Relaxed structures: P63/mmc Sr(0001) on Pm-3m NdCd(110)

5 cells of Sr(0001) on 4 of NdCd(110), with [1-100] along [001]; the film is strained by +3.2% and +1.2% in the plane and −0.8% along its normal. The learned potential PET-MAD placed the film on the substrate, for up to three pairs of terminations. DFT then relaxed up to 6 Å on each side of the interface, with the rest of the substrate held and the rest of the film rigid, and the same atoms of each slab alone.

The interface (Cd20Nd20Sr20), relaxed in r2SCAN+rVV10:
60
Lattice="-7.6454 0 0 -3.8227 -10.8122 0 0 0 38.4" pbc="T T F"
Nd -7.648 -5.407 6.832
Nd -3.825 -5.407 6.832
Nd -3.825 -0.002 6.832
Nd -0.003 -0.002 6.832
Cd -9.556 -8.107 7.133
Cd -5.733 -8.107 7.133
Cd -5.733 -2.701 7.133
Cd -1.91 -2.701 7.133
Cd -9.552 -10.808 9.521
Cd -5.729 -10.808 9.521
Cd -9.552 -5.402 9.521
Cd -5.729 -5.402 9.521
Nd -7.652 -8.111 9.836
Nd -3.83 -8.111 9.836
Nd -7.652 -2.705 9.836
Nd -3.83 -2.705 9.836
Cd -9.557 -8.109 12.547
Cd -5.734 -8.109 12.547
Nd -7.645 -5.406 12.547
Nd -3.823 -5.406 12.547
Cd -5.734 -2.703 12.547
Cd -1.911 -2.703 12.547
Nd -3.823 0 12.547
Nd 0 0 12.547
Cd -9.467 -5.417 15.122
Cd -5.815 -5.415 15.126
Cd -5.733 -0.011 15.137
Cd -1.905 -0.01 15.131
Nd -3.822 -8.111 15.311
Nd -3.817 -2.716 15.307
Nd -7.641 -8.122 15.443
Nd -7.648 -2.709 15.447
Nd -3.805 -5.42 17.625
Nd -7.627 -10.626 17.79
Nd -7.643 -0.209 17.799
Nd -7.639 -5.41 17.935
Cd -9.786 -8.111 18.301
Cd -5.489 -8.109 18.296
Cd -5.479 -2.729 18.297
Cd -2.154 -2.717 18.312
Sr -7.637 -7.703 20.995
Sr -7.635 -3.093 20.993
Sr -3.817 -9.568 21.115
Sr -3.823 -5.39 21.095
Sr -3.812 -1.219 21.115
Sr -8.918 -5.38 24.596
Sr -8.909 -9.713 24.654
Sr -5.094 -7.537 24.685
Sr -5.091 -3.225 24.685
Sr -1.269 -1.046 24.653
Sr -3.824 -9.699 28.207
Sr -7.647 -7.537 28.207
Sr -3.824 -5.374 28.207
Sr -7.647 -3.212 28.207
Sr -3.824 -1.049 28.207
Sr -8.96 -9.688 31.626
Sr -5.138 -7.526 31.626
Sr -8.96 -5.364 31.626
Sr -5.138 -3.201 31.626
Sr -1.315 -1.039 31.626

The strained slab of P63/mmc Sr(0001) alone (Sr20), relaxed in r2SCAN+rVV10:
20
Lattice="-7.6454 0 0 -3.8227 -10.8122 0 0 0 24" pbc="T T F"
Sr -3.763 -9.705 6.849
Sr -7.59 -7.538 6.836
Sr -3.768 -5.379 6.842
Sr -7.59 -3.217 6.844
Sr -3.762 -1.05 6.843
Sr -8.917 -9.703 10.262
Sr -5.103 -7.543 10.262
Sr -8.927 -5.381 10.263
Sr -5.099 -3.212 10.262
Sr -1.271 -1.055 10.265
Sr -3.72 -9.726 13.746
Sr -7.543 -7.563 13.746
Sr -3.72 -5.401 13.746
Sr -7.543 -3.238 13.746
Sr -3.72 -1.076 13.746
Sr -8.856 -9.715 17.164
Sr -5.033 -7.553 17.164
Sr -8.856 -5.39 17.164
Sr -5.033 -3.228 17.164
Sr -1.211 -1.065 17.164
